Relaxed structures: P63mc BeO(11-20) on P21 Te2O5(10-1)

2 cells of BeO(11-20) on 1 of Te2O5(10-1), with [1-100] along [010]; the film is strained by +0.5% and −4.8% in the plane and +1.0% along its normal. The learned potential PET-MAD placed the film on the substrate, for up to three pairs of terminations. DFT then relaxed up to 6 Å on each side of the interface, with the rest of the substrate held and the rest of the film rigid, and the same atoms of each slab alone.

The interface (48 Be, 88 O and 16 Te atoms), relaxed in r2SCAN+rVV10:
152
Lattice="4.6808 0 0 0 8.3112 0 0 0 50.4" pbc="T T F"
O 3.76 1.357 7.469
O 3.308 6.88 7.981
Te 4.579 5.398 8.578
Te 4.166 0.156 8.723
O 0.825 7.078 9.023
O 1.592 4.603 9.227
O 0.818 1.357 9.549
O 3.154 0.047 10.329
O 3.939 5.278 10.425
O 2.861 2.749 10.521
Te 2.275 4.508 11.082
Te 1.852 1.221 11.162
O 0.983 8.001 11.805
O 0.742 2.595 12.021
O 3.051 1.174 12.714
O 3.36 4.062 12.866
Te 4.176 2.538 13.586
Te 0.009 7.54 13.556
O 0.438 0.985 14.183
O 1.652 6.898 14.178
O 0.71 3.644 14.553
O 3.051 2.309 15.131
O 2.779 4.969 15.5
O 3.993 7.367 15.506
Te 1.836 3.416 16.098
Te 2.35 6.725 16.128
O 0.985 1.897 16.748
O 0.724 4.744 16.997
O 3.064 3.344 17.616
O 3.325 6.191 17.863
Te 0.009 1.363 18.485
Te 4.176 4.672 18.514
O 1.652 0.721 19.106
O 0.438 3.119 19.112
O 0.71 5.778 19.481
O 3.051 4.443 20.059
O 3.993 1.189 20.434
O 2.779 7.102 20.429
Te 1.836 5.549 21.026
Te 2.35 0.547 21.056
O 0.989 4.015 21.676
O 0.677 6.871 21.856
O 3.004 5.556 22.599
O 3.429 0.111 22.805
Te 4.384 3.511 23.257
Te 4.246 6.867 23.452
O 1.174 2.538 23.942
O 0.341 5.157 24.023
O 1.04 7.703 24.312
O 3.299 6.813 25.074
O 3.503 3.272 25.171
Te 1.793 2.94 25.867
Te 1.767 7.31 26.108
O 2.23 1.087 26.313
O 1.792 5.504 26.578
O 0.171 7.763 26.791
O 2.57 3.463 27.932
O 2.633 7.635 27.928
Be 2.747 0.941 27.959
Be 2.602 5.103 27.957
Be 4.216 7.045 28.029
O 4.178 1.514 28.087
O 4.092 5.515 28.093
Be 4.021 2.975 28.273
Be 0.283 0.919 29.318
O 1.851 1.384 29.299
Be 1.79 2.98 29.346
Be 0.232 5.097 29.347
O 0.267 3.493 29.404
O 1.801 5.552 29.35
Be 1.79 7.132 29.375
O 0.258 7.627 29.381
Be 2.619 0.922 30.695
O 4.182 1.393 30.729
O 2.6 3.464 30.693
Be 2.599 5.078 30.702
O 4.156 5.551 30.749
Be 4.163 7.146 30.728
O 2.599 7.63 30.695
Be 4.166 2.988 30.759
Be 0.269 0.915 32.076
O 1.834 1.393 32.063
Be 1.826 2.994 32.073
O 0.265 3.472 32.089
Be 0.262 5.078 32.08
O 1.826 5.548 32.073
Be 1.824 7.15 32.073
O 0.264 7.627 32.083
Be 2.606 0.916 33.434
O 4.166 1.395 33.434
Be 4.166 2.994 33.434
O 2.601 3.472 33.434
Be 2.606 5.071 33.434
O 4.166 5.55 33.434
Be 4.166 7.149 33.434
O 2.601 7.628 33.434
Be 0.266 0.916 34.792
O 1.826 1.395 34.792
Be 1.825 2.994 34.792
O 0.261 3.472 34.792
Be 0.266 5.071 34.792
O 1.826 5.55 34.792
Be 1.825 7.149 34.792
O 0.261 7.628 34.792
Be 2.606 0.916 36.15
O 4.166 1.395 36.15
Be 4.166 2.994 36.15
O 2.601 3.472 36.15
Be 2.606 5.071 36.15
O 4.166 5.55 36.15
Be 4.166 7.149 36.15
O 2.601 7.628 36.15
Be 0.266 0.916 37.509
O 1.826 1.395 37.509
Be 1.825 2.994 37.509
O 0.261 3.472 37.509
Be 0.266 5.071 37.509
O 1.826 5.55 37.509
Be 1.825 7.149 37.509
O 0.261 7.628 37.509
Be 2.606 0.916 38.867
O 4.166 1.395 38.867
Be 4.166 2.994 38.867
O 2.601 3.472 38.867
Be 2.606 5.071 38.867
O 4.166 5.55 38.867
Be 4.166 7.149 38.867
O 2.601 7.628 38.867
Be 0.27 0.914 40.203
O 1.831 1.392 40.22
Be 1.818 2.99 40.202
O 0.258 3.471 40.219
Be 0.27 5.069 40.203
O 1.831 5.547 40.22
Be 1.818 7.146 40.202
O 0.258 7.626 40.219
Be 2.622 0.917 41.615
O 4.173 1.397 41.579
Be 4.147 2.996 41.615
O 2.595 3.473 41.579
Be 2.622 5.073 41.615
O 4.173 5.552 41.579
Be 4.147 7.152 41.615
O 2.595 7.628 41.579
Be 0.426 0.825 42.728
Be 1.663 2.901 42.731
Be 0.426 4.98 42.728
Be 1.663 7.056 42.731
O 1.828 1.413 42.919
O 0.261 3.491 42.917
O 1.828 5.569 42.919
O 0.261 7.647 42.917

The strained slab of P63mc BeO(11-20) alone (48 Be and 48 O atoms), relaxed in r2SCAN+rVV10:
96
Lattice="4.6808 0 0 0 8.3112 0 0 0 28" pbc="T T F"
O 4.149 1.419 6.544
O 2.59 3.497 6.544
O 4.149 5.575 6.544
O 2.59 7.653 6.544
Be 2.747 0.829 6.723
Be 3.992 2.906 6.723
Be 2.747 4.984 6.723
Be 3.992 7.062 6.723
Be 0.265 0.926 7.84
Be 1.793 3.004 7.84
Be 0.265 5.082 7.84
Be 1.793 7.16 7.84
O 1.818 1.401 7.88
O 0.24 3.479 7.88
O 1.818 5.557 7.88
O 0.24 7.635 7.88
O 4.158 1.399 9.246
O 2.581 3.477 9.246
O 4.158 5.555 9.246
O 2.582 7.633 9.246
Be 2.593 0.923 9.262
Be 4.146 3.001 9.262
Be 2.593 5.079 9.262
Be 4.146 7.157 9.262
Be 0.249 0.924 10.6
O 1.811 1.4 10.605
Be 1.809 3.002 10.6
O 0.247 3.478 10.605
Be 0.25 5.08 10.6
O 1.812 5.556 10.605
Be 1.809 7.158 10.6
O 0.247 7.634 10.605
Be 2.591 0.922 11.959
O 4.151 1.401 11.959
Be 4.151 3 11.959
O 2.586 3.479 11.959
Be 2.591 5.077 11.959
O 4.151 5.556 11.959
Be 4.151 7.156 11.959
O 2.586 7.634 11.959
Be 0.251 0.922 13.318
O 1.811 1.401 13.318
Be 1.81 3 13.318
O 0.246 3.479 13.318
Be 0.251 5.077 13.318
O 1.811 5.556 13.318
Be 1.81 7.156 13.318
O 0.246 7.634 13.318
Be 2.591 0.922 14.676
O 4.151 1.401 14.676
Be 4.151 3 14.676
O 2.586 3.479 14.676
Be 2.591 5.077 14.676
O 4.151 5.556 14.676
Be 4.151 7.156 14.676
O 2.586 7.634 14.676
Be 0.251 0.922 16.034
O 1.811 1.401 16.034
Be 1.81 3 16.034
O 0.246 3.479 16.034
Be 0.251 5.077 16.034
O 1.811 5.556 16.034
Be 1.81 7.156 16.034
O 0.246 7.634 16.034
Be 2.591 0.922 17.393
O 4.151 1.401 17.393
Be 4.151 3 17.393
O 2.586 3.479 17.393
Be 2.591 5.077 17.393
O 4.151 5.556 17.393
Be 4.151 7.156 17.393
O 2.586 7.634 17.393
Be 0.255 0.92 18.728
O 1.816 1.398 18.746
Be 1.803 2.997 18.728
O 0.243 3.477 18.745
Be 0.255 5.075 18.728
O 1.816 5.554 18.746
Be 1.803 7.152 18.728
O 0.243 7.633 18.745
Be 2.607 0.923 20.141
O 4.158 1.403 20.104
Be 4.132 3.002 20.141
O 2.58 3.479 20.105
Be 2.607 5.079 20.141
O 4.158 5.559 20.104
Be 4.132 7.158 20.141
O 2.58 7.635 20.105
Be 0.411 0.831 21.254
Be 1.648 2.907 21.257
Be 0.411 4.986 21.254
Be 1.648 7.062 21.257
O 1.813 1.419 21.444
O 0.246 3.497 21.442
O 1.813 5.575 21.444
O 0.246 7.653 21.442
